Relaxed structures: P4/mmm SrNb4O6(001) on Ibam SiSe2(010)

2 cells of SrNb4O6(001) on 1 of SiSe2(010), with [1-10] along [001]; the film is strained by +2.1% and −0.6% in the plane and −0.2% along its normal. The learned potential PET-MAD placed the film on the substrate, for up to three pairs of terminations. DFT then relaxed up to 6 Å on each side of the interface, with the rest of the substrate held and the rest of the film rigid, and the same atoms of each slab alone.

The interface (16 Nb, 24 O, 16 Se, 8 Si and 4 Sr atoms), relaxed in r2SCAN+rVV10:
68
Lattice="5.8508 0 0 0 6.0077 0 0 0 48" pbc="T T F"
Se 2.925 1.771 6.998
Se 5.848 4.267 7.008
Si 1.46 3.014 8.225
Si 4.387 3.014 8.228
Se 0 1.739 9.429
Se 2.922 4.278 9.438
Se 2.925 1.283 11.892
Se 0 4.725 11.892
Si 1.463 0 13.088
Si 4.388 0 13.088
Se 0 1.283 14.284
Se 2.925 4.725 14.284
Se 2.925 1.721 16.713
Se 0 4.287 16.713
Si 1.463 3.004 17.909
Si 4.388 3.004 17.909
Se 0 1.721 19.105
Se 2.925 4.287 19.105
Se 2.902 1.302 21.457
Se 5.828 4.705 21.458
Si 4.365 0.001 22.638
Si 1.441 6.005 22.642
Se 5.822 1.384 23.793
Se 2.91 4.622 23.795
O 2.559 1.844 26.8
O 0.124 4.206 26.8
Sr 5.847 1.672 26.964
Sr 2.68 4.379 26.963
O 4.266 0.022 28.428
O 1.34 0.021 28.626
Nb 2.815 1.511 28.655
O 4.262 3.028 28.701
Nb 5.712 4.539 28.654
O 1.337 3.022 28.949
O 2.886 1.404 30.597
O 5.645 4.646 30.597
Sr 5.737 1.521 30.792
Sr 2.791 4.524 30.792
O 1.341 0.019 32.517
O 4.267 0.022 32.514
O 1.341 3.026 32.514
O 4.267 3.023 32.517
Nb 2.803 1.522 32.695
Nb 5.728 4.526 32.695
Nb 1.34 0.023 34.637
Nb 4.267 0.02 34.634
Nb 1.341 3.024 34.634
Nb 4.265 3.027 34.637
O 5.728 1.522 34.725
O 2.802 4.526 34.725
O 1.339 0.021 36.76
O 4.269 0.02 36.759
Nb 2.804 1.52 36.76
O 1.343 3.024 36.759
O 4.264 3.025 36.76
Nb 5.729 4.524 36.76
O 5.73 1.52 38.788
O 2.804 4.524 38.788
Nb 1.338 0.018 38.953
Nb 4.27 0.017 38.951
Nb 1.344 3.021 38.951
Nb 4.263 3.022 38.953
Nb 2.806 1.528 40.856
Nb 5.732 4.532 40.856
O 1.34 0.02 40.983
O 4.268 0.024 40.981
O 1.343 3.028 40.981
O 4.266 3.024 40.983

The strained slab of P4/mmm SrNb4O6(001) alone (16 Nb, 24 O and 4 Sr atoms), relaxed in r2SCAN+rVV10:
44
Lattice="5.8508 0 0 0 6.0077 0 0 0 28" pbc="T T F"
O 2.556 1.821 6.891
O 0.115 4.224 6.891
Sr 0.007 1.7 7.234
Sr 2.664 4.345 7.234
O 4.261 0.018 8.538
O 1.335 0.018 8.754
Nb 2.822 1.493 8.786
O 4.261 3.022 8.812
Nb 5.7 4.552 8.786
O 1.336 3.023 9.048
O 2.885 1.403 10.717
O 5.636 4.64 10.717
Sr 5.738 1.524 10.967
Sr 2.791 4.519 10.967
O 4.265 0.02 12.648
O 1.339 3.023 12.648
O 1.339 0.017 12.651
O 4.264 3.021 12.651
Nb 2.8 1.519 12.829
Nb 5.726 4.523 12.829
Nb 1.337 0.021 14.77
Nb 4.265 0.018 14.768
Nb 1.339 3.021 14.768
Nb 4.263 3.024 14.77
O 5.726 1.519 14.859
O 2.8 4.523 14.859
O 1.336 0.018 16.894
O 4.267 0.017 16.893
Nb 2.801 1.518 16.894
O 1.341 3.021 16.893
O 4.262 3.022 16.894
Nb 5.727 4.522 16.894
O 5.728 1.517 18.922
O 2.802 4.521 18.922
Nb 1.336 0.016 19.086
Nb 4.268 0.015 19.085
Nb 1.342 3.018 19.085
Nb 4.261 3.019 19.086
Nb 2.804 1.525 20.99
Nb 5.73 4.529 20.99
O 1.338 0.018 21.116
O 4.266 0.021 21.115
O 1.341 3.025 21.115
O 4.263 3.021 21.116

The interface (16 Nb, 24 O, 16 Se, 8 Si and 4 Sr atoms), relaxed in r2SCAN+rVV10:
68
Lattice="5.8508 0 0 0 6.0077 0 0 0 48" pbc="T T F"
Se 2.925 1.771 7.084
Se 5.848 4.267 7.094
Si 1.46 3.014 8.31
Si 4.387 3.014 8.313
Se 0 1.739 9.514
Se 2.922 4.278 9.523
Se 2.925 1.283 11.977
Se 0 4.725 11.977
Si 1.463 0 13.173
Si 4.388 0 13.173
Se 0 1.283 14.369
Se 2.925 4.725 14.369
Se 2.925 1.721 16.798
Se 0 4.287 16.798
Si 1.463 3.004 17.994
Si 4.388 3.004 17.994
Se 0 1.721 19.19
Se 2.925 4.287 19.19
Se 2.911 1.281 21.603
Se 5.836 4.729 21.6
Si 1.444 0.004 22.794
Si 4.377 0.005 22.794
Se 5.835 1.442 23.882
Se 2.91 4.583 23.883
O 1.439 0.017 26.639
O 4.364 0.017 26.639
O 1.439 3.02 26.623
O 4.364 3.02 26.623
Nb 5.828 1.509 26.691
Nb 2.902 4.533 26.691
Nb 1.439 3.022 28.642
Nb 4.364 3.022 28.642
Nb 1.44 0.017 28.653
Nb 4.363 0.017 28.653
O 2.902 1.52 28.782
O 5.827 4.522 28.782
O 1.438 0.018 30.814
O 4.364 0.017 30.814
Nb 5.826 1.521 30.821
O 1.438 3.021 30.81
O 4.364 3.022 30.81
Nb 2.9 4.521 30.819
O 2.901 1.518 32.835
O 5.827 4.522 32.835
Nb 1.439 0.018 32.92
Nb 4.363 0.02 32.919
Nb 1.438 3.024 32.919
Nb 4.364 3.022 32.92
Nb 5.827 1.519 34.859
Nb 2.902 4.523 34.859
O 1.442 0.019 35.039
O 4.363 0.019 35.037
O 1.437 3.023 35.037
O 4.367 3.022 35.039
Sr 2.93 1.542 36.731
Sr 0.005 4.546 36.731
O 5.799 1.496 36.971
O 2.873 4.5 36.971
O 4.409 0.001 38.906
O 1.51 0.069 38.916
Nb 0.046 1.545 38.911
O 1.484 3.005 38.906
O 4.436 3.073 38.916
Nb 2.971 4.549 38.911
Sr 3.056 1.595 40.482
Sr 0.13 4.599 40.482
O 5.704 1.445 40.839
O 2.779 4.449 40.839

The strained slab of P4/mmm SrNb4O6(001) alone (16 Nb, 24 O and 4 Sr atoms), relaxed in r2SCAN+rVV10:
44
Lattice="5.8508 0 0 0 6.0077 0 0 0 28" pbc="T T F"
O 1.435 0.023 6.917
O 4.359 0.023 6.917
O 1.433 3.027 6.917
O 4.361 3.027 6.917
Nb 5.823 1.528 7.02
Nb 2.897 4.532 7.019
Nb 1.437 0.021 8.942
Nb 4.358 0.022 8.942
Nb 1.434 3.029 8.942
Nb 4.36 3.026 8.943
O 2.897 1.525 9.079
O 5.822 4.529 9.079
O 1.434 0.024 11.104
O 4.359 0.022 11.104
Nb 5.822 1.525 11.119
O 1.434 3.026 11.104
O 4.359 3.027 11.104
Nb 2.896 4.529 11.115
O 2.898 1.524 13.129
O 5.823 4.527 13.129
Nb 1.435 0.023 13.214
Nb 4.36 0.025 13.213
Nb 1.434 3.029 13.213
Nb 4.361 3.027 13.214
Nb 5.823 1.524 15.153
Nb 2.898 4.528 15.153
O 1.438 0.024 15.334
O 4.359 0.024 15.332
O 1.434 3.028 15.332
O 4.363 3.028 15.334
Sr 2.926 1.547 17.025
Sr 0.001 4.551 17.025
O 5.795 1.502 17.265
O 2.87 4.505 17.265
O 4.406 0.006 19.2
O 1.507 0.074 19.21
Nb 0.042 1.55 19.206
O 1.48 3.01 19.2
O 4.432 3.078 19.21
Nb 2.968 4.554 19.206
Sr 3.052 1.6 20.776
Sr 0.127 4.604 20.776
O 5.701 1.45 21.133
O 2.775 4.454 21.133
